Relaxed structures from a DFT study of B on Al's site next to a vacancy of Al in AlN (P63mc)

They can include metastable forms, forms that only their symmetry keeps from distorting, and reference structures, such as a clean host or a free molecule. Many lattices were held, and may come from another functional. Learned potentials proposed many of the starting structures, and made any amorphous part.

A supercell with the defect (78 Al, 1 B and 80 N atoms, charge -3), relaxed in r2SCAN:
159
Lattice="-12.4285 0 0 6.2142 -5.3817 9.9579 -1.5536 13.4542 0" pbc="T T T"
Al -9.304 1.685 0
Al -6.212 7.156 0.002
Al -7.767 9.898 -0.001
Al -1.517 9.917 -0.001
Al -10.922 9.957 0.004
B -12.423 12.486 0.007
Al -3.074 12.58 0.015
N -10.895 -0.904 1.714
N -4.64 -0.892 1.911
N -1.557 -0.887 1.913
N -9.329 1.794 1.908
N -6.194 1.813 1.914
N -3.104 1.801 1.903
N -0.005 1.792 1.897
N -10.881 4.485 1.901
N -7.77 4.479 1.902
N -4.648 4.491 1.896
N -1.552 4.481 1.891
N -9.324 7.176 1.9
N -6.21 7.16 1.901
N -3.1 7.177 1.885
N -0.005 7.164 1.897
N -7.761 9.846 1.907
N -10.88 9.854 1.901
N -4.658 9.863 1.899
N -1.554 9.865 1.898
N -7.759 -0.895 2.351
Al -10.869 0.861 2.421
Al -10.884 11.681 2.402
Al -1.535 11.674 2.434
Al -7.759 0.898 2.476
Al -4.664 0.893 2.491
Al -1.556 0.9 2.492
Al -9.326 3.575 2.483
Al -6.206 3.593 2.492
Al -3.107 3.589 2.493
Al 0.001 3.58 2.484
Al -10.876 6.279 2.488
Al -7.772 6.274 2.485
Al -4.65 6.28 2.488
Al -1.556 6.276 2.491
Al -9.323 8.983 2.487
Al -6.215 8.964 2.484
Al -3.104 8.971 2.487
Al 0.003 8.969 2.48
Al -7.762 11.657 2.477
Al -4.659 11.661 2.492
N -9.404 -1.827 4.373
N -6.144 -1.841 4.419
N -3.092 -1.803 4.395
N -0.003 -1.787 4.354
N -4.655 0.899 4.4
N -1.557 0.9 4.396
N 1.55 0.883 4.355
N -7.763 0.98 4.416
N -9.328 3.605 4.394
N -6.202 3.615 4.401
N -3.111 3.592 4.392
N 0 3.587 4.385
N -7.77 6.279 4.382
N -4.649 6.282 4.379
N -1.56 6.276 4.386
N 1.553 6.281 4.389
N -9.32 8.967 4.396
N -6.204 8.952 4.377
N -3.106 8.962 4.385
N -0.008 8.954 4.374
Al -7.772 -0.902 4.704
Al -4.648 -0.907 4.991
Al -1.549 -0.906 4.977
Al 1.542 -0.905 4.979
Al -9.327 1.801 4.969
Al -6.209 1.814 4.988
Al -3.109 1.799 4.99
Al 0.006 1.788 4.97
Al -7.766 4.495 4.994
Al -4.654 4.509 5.012
Al -1.556 4.487 4.99
Al 1.549 4.492 4.986
Al -9.317 7.176 4.992
Al -6.206 7.17 4.978
Al -3.111 7.175 5.022
Al -0.007 7.175 4.986
Al -7.749 9.85 4.994
Al -4.663 9.853 4.993
Al -1.551 9.869 4.967
Al 1.539 9.866 4.968
N -7.765 -0.902 6.794
N -6.217 7.177 6.844
N -6.202 -3.613 6.9
N -3.127 -3.608 6.879
N 0.011 -3.585 6.85
N 3.11 -3.595 6.872
N -4.648 -0.895 6.889
N -1.556 -0.908 6.884
N 1.544 -0.891 6.878
N -6.202 1.809 6.887
N -3.106 1.802 6.889
N -0.001 1.791 6.873
N 3.097 1.807 6.878
N -7.763 4.505 6.9
N -4.657 4.515 6.907
N -1.557 4.478 6.866
N 1.547 4.489 6.886
N -9.31 7.166 6.893
N -3.121 7.168 6.906
N 0.005 7.183 6.865
Al -6.226 -1.797 7.425
Al 3.126 -1.786 7.42
Al -7.765 0.876 7.414
Al -3.11 -1.828 7.492
Al 0 -1.811 7.486
Al -4.659 0.896 7.475
Al -1.556 0.89 7.473
Al 1.553 0.899 7.47
Al -6.204 3.605 7.496
Al -3.111 3.613 7.486
Al -0.013 3.595 7.486
Al 3.11 3.602 7.476
Al -7.726 6.309 7.528
Al -1.562 6.287 7.548
Al 1.546 6.289 7.492
Al -6.207 8.919 7.517
Al -3.1 8.959 7.543
Al -0.006 8.968 7.472
Al 3.106 8.965 7.474
Al -4.692 6.333 7.609
N -1.534 -4.293 9.326
N 3.117 -1.791 9.344
N 4.663 0.878 9.341
N -1.37 6.176 9.331
N -4.676 -4.677 9.43
N 1.57 -4.475 9.369
N 4.655 -4.474 9.371
N -6.208 -1.827 9.352
N -3.146 -1.815 9.385
N 0.029 -1.76 9.378
N -4.665 0.893 9.374
N -1.567 0.887 9.374
N 1.57 0.904 9.367
N 0.015 3.544 9.378
N -6.229 3.559 9.383
N -3.137 3.619 9.378
N 3.127 3.615 9.372
N -5.073 6.29 9.415
N 1.612 6.292 9.382
N -7.685 6.375 9.442
Al -6.188 -3.646 9.949
Al 1.572 -0.891 9.949
Al 4.67 -0.915 9.938
Al -6.222 1.786 9.95
Al 3.126 1.808 9.94
Al -0.018 -3.602 9.956
Al 3.104 -3.583 9.951
Al -4.668 -0.911 9.951
Al -1.568 -0.935 9.951
Al -3.12 1.818 9.956
Al 1.548 4.497 9.952
Al -0.017 7.165 9.955
